Relaxed structures from a DFT study of these cases:
- MoOF4 adsorbed on a full inhibitor layer of aniline (bound by aniline → C6H6N* + ½ H2; 4.5 per nm²) on bare TiN(100)
- the reaction MoOF4 → MoOF3* + F* at a full inhibitor layer of aniline (bound by aniline → C6H6N* + ½ H2; 4.5 per nm²) on bare TiN(100)
- the reaction [C6H6N]* + MoOF4 → F* + [C6H6N]MoOF3* at a full inhibitor layer of aniline (bound by aniline → C6H6N* + ½ H2; 4.5 per nm²) on bare TiN(100)
- MoOF4 adsorbed on a full inhibitor layer of aniline (bound by aniline → C6H6N* + ½ H2; 4.5 per nm²), less one molecule per cell, on bare TiN(100)
- the reaction MoOF4 → MoOF3* + F* at a full inhibitor layer of aniline (bound by aniline → C6H6N* + ½ H2; 4.5 per nm²), less one molecule per cell, on bare TiN(100)

They can include metastable forms and reference structures, such as a clean host or a free molecule. Learned potentials proposed many of the starting structures, and made any amorphous part.

A slab (C42F4H42MoN87OTi80), relaxed in r2SCAN+rVV10 with the first 80 atoms held:
257
Lattice="13.3585 0 0 0 13.3585 0 0 0 27.5" pbc="T T F"
N 0 0 6
N 6.679 0 6
Ti 4.676 0.668 6
Ti 11.355 0.668 6
N 2.672 1.336 6
N 9.351 1.336 6
Ti 0.668 2.004 6
Ti 7.347 2.004 6
N 5.343 2.672 6
N 12.023 2.672 6
Ti 3.34 3.34 6
Ti 10.019 3.34 6
N 1.336 4.008 6
N 8.015 4.008 6
Ti 6.011 4.676 6
Ti 12.691 4.676 6
N 4.008 5.343 6
N 10.687 5.343 6
Ti 2.004 6.011 6
Ti 8.683 6.011 6
N 0 6.679 6
N 6.679 6.679 6
Ti 4.676 7.347 6
Ti 11.355 7.347 6
N 2.672 8.015 6
N 9.351 8.015 6
Ti 0.668 8.683 6
Ti 7.347 8.683 6
N 5.343 9.351 6
N 12.023 9.351 6
Ti 3.34 10.019 6
Ti 10.019 10.019 6
N 1.336 10.687 6
N 8.015 10.687 6
Ti 6.011 11.355 6
Ti 12.691 11.355 6
N 4.008 12.023 6
N 10.687 12.023 6
Ti 2.004 12.691 6
Ti 8.683 12.691 6
Ti 0 0 8.112
Ti 6.679 0 8.112
N 4.676 0.668 8.112
N 11.355 0.668 8.112
Ti 2.672 1.336 8.112
Ti 9.351 1.336 8.112
N 0.668 2.004 8.112
N 7.347 2.004 8.112
Ti 5.343 2.672 8.112
Ti 12.023 2.672 8.112
N 3.34 3.34 8.112
N 10.019 3.34 8.112
Ti 1.336 4.008 8.112
Ti 8.015 4.008 8.112
N 6.011 4.676 8.112
N 12.691 4.676 8.112
Ti 4.008 5.343 8.112
Ti 10.687 5.343 8.112
N 2.004 6.011 8.112
N 8.683 6.011 8.112
Ti 0 6.679 8.112
Ti 6.679 6.679 8.112
N 4.676 7.347 8.112
N 11.355 7.347 8.112
Ti 2.672 8.015 8.112
Ti 9.351 8.015 8.112
N 0.668 8.683 8.112
N 7.347 8.683 8.112
Ti 5.343 9.351 8.112
Ti 12.023 9.351 8.112
N 3.34 10.019 8.112
N 10.019 10.019 8.112
Ti 1.336 10.687 8.112
Ti 8.015 10.687 8.112
N 6.011 11.355 8.112
N 12.691 11.355 8.112
Ti 4.008 12.023 8.112
Ti 10.687 12.023 8.112
N 2.004 12.691 8.112
N 8.683 12.691 8.112
Ti 4.693 0.653 10.22
Ti 11.374 0.66 10.218
N 2.672 1.333 10.249
N 9.355 1.327 10.237
Ti 0.659 2.034 10.209
Ti 7.35 2.003 10.228
N 5.341 2.677 10.234
Ti 3.317 3.343 10.226
Ti 10.016 3.341 10.22
Ti 6.055 4.69 10.223
Ti 12.719 4.67 10.226
N 4.006 5.343 10.245
Ti 1.956 6.007 10.218
Ti 8.634 5.99 10.216
Ti 4.708 7.327 10.216
Ti 11.392 7.346 10.221
N 2.672 8.01 10.236
N 9.358 8.008 10.243
Ti 0.651 8.692 10.225
Ti 7.349 8.686 10.227
N 5.339 9.357 10.241
Ti 3.316 10.032 10.226
Ti 10.017 10.043 10.21
N 8.019 10.679 10.249
Ti 6.05 11.374 10.224
N 4.007 12.023 10.246
N 10.68 12.03 10.237
Ti 1.976 12.691 10.233
Ti 8.667 12.669 10.231
N 0.001 0.006 10.264
N 6.683 0.006 10.252
N 12.019 2.676 10.261
N 1.34 4.009 10.253
N 8.022 3.996 10.251
N 10.686 5.349 10.252
N 6.68 6.686 10.255
N 13.355 6.681 10.26
N 12.017 9.348 10.267
N 1.337 10.685 10.255
Ti 12.69 11.33 10.32
Ti 9.343 1.34 12.227
Ti 5.359 2.663 12.212
Ti 4.005 5.349 12.235
Ti 10.675 5.334 12.233
Ti 2.678 8.017 12.213
Ti 9.342 8.005 12.219
Ti 5.348 9.342 12.222
Ti 3.999 12.025 12.237
N 4.653 0.672 12.326
N 11.346 0.684 12.277
Ti 2.683 1.346 12.279
N 0.675 1.997 12.3
N 7.351 1.998 12.327
N 3.373 3.348 12.32
N 10.024 3.339 12.306
N 6.012 4.677 12.324
N 12.682 4.689 12.322
N 2.023 6.018 12.326
N 8.691 6.014 12.331
N 4.649 7.35 12.329
N 11.316 7.317 12.31
N 0.683 8.677 12.33
N 7.348 8.68 12.327
N 3.363 10.017 12.347
N 10.006 9.991 12.279
N 6.006 11.359 12.324
N 12.699 11.386 12.301
N 2.019 12.698 12.339
N 8.672 12.702 12.305
Ti 0.024 0.075 12.375
Ti 12.024 9.368 12.448
Ti 12.02 2.669 12.504
Ti 1.374 4.011 12.5
Ti 8.034 3.998 12.544
Ti 6.652 6.673 12.523
Ti 13.335 6.665 12.542
Ti 1.348 10.676 12.473
Ti 8.034 10.676 12.538
Ti 10.682 12.012 12.461
Ti 6.658 13.348 12.526
H 3.31 2.016 14.293
F 11.982 2.575 14.296
F 13.262 13.125 14.342
H 9.716 1.848 14.399
H 2.617 8.532 14.374
Mo 12.444 11.18 14.372
O 10.817 12.065 14.351
N 6.598 0.131 14.488
N 1.363 3.858 14.454
N 8.058 3.968 14.496
H 4.935 4.671 14.468
N 6.574 6.804 14.495
N 13.278 6.805 14.482
H 9.401 8.346 14.453
F 11.924 9.258 14.479
N 8.124 10.719 14.47
H 11.664 4.678 14.644
N 1.296 10.866 14.601
H 5.35 11.122 14.586
H 0.506 7.596 14.746
H 7.127 0.951 14.786
H 7.622 4.822 14.844
H 7.193 7.544 14.828
H 7.852 11.659 14.76
H 0.781 4.566 14.897
H 1.55 11.819 14.87
C 2.509 1.784 15.001
C 1.544 2.78 15.276
C 9.211 2 15.35
C 5.013 5.175 15.429
C 9.096 8.709 15.434
C 2.353 8.783 15.397
C 8.4 3.135 15.534
C 5.325 11.679 15.516
C 11.756 5.251 15.559
C 5.866 6.29 15.557
C 12.583 6.384 15.593
C 1.71 9.996 15.647
C 8.489 9.969 15.558
C 5.961 12.934 15.578
H 3.452 13.326 15.643
C 2.67 0.688 15.847
H 10.218 0.325 16.213
H 3.233 6.992 16.178
F 12.313 11.084 16.289
C 9.575 1.177 16.407
C 0.771 2.627 16.445
H 3.729 3.765 16.4
H 9.886 6.972 16.392
C 2.748 7.929 16.418
C 4.366 4.631 16.531
C 9.421 7.938 16.536
H 4.334 10.119 16.59
H 0.025 3.38 16.672
H 10.603 3.842 16.672
C 11.179 4.756 16.721
C 4.774 11.106 16.653
C 5.971 0.245 16.816
C 6.015 6.847 16.846
C 12.731 7.056 16.824
H 6.438 1.221 16.877
C 7.975 3.415 16.851
H 13.308 7.972 16.859
C 8.256 10.44 16.867
C 1.882 0.55 16.977
H 7.361 4.293 17.028
H 6.654 7.714 16.972
C 1.497 10.345 16.987
H 7.808 11.42 16.998
H 0.978 11.265 17.205
C 0.935 1.533 17.269
H 2.04 13.074 17.646
C 9.144 1.473 17.696
C 2.52 8.29 17.739
C 4.546 5.179 17.796
C 9.158 8.41 17.816
C 8.353 2.603 17.906
C 11.375 5.398 17.937
C 5.375 6.291 17.939
C 4.804 11.775 17.872
C 5.4 13.032 17.939
C 12.142 6.562 17.973
C 1.901 9.505 18.013
C 8.585 9.671 17.969
H 0.317 1.443 18.155
H 9.428 0.836 18.524
H 2.819 7.625 18.539
H 4.046 4.745 18.654
H 9.413 7.807 18.678
H 10.929 5 18.841
H 4.37 11.318 18.753
H 5.422 0.216 18.877
H 8.018 2.851 18.907
H 5.522 6.739 18.916
H 12.278 7.099 18.905
H 1.713 9.8 19.039
H 8.39 10.062 18.961
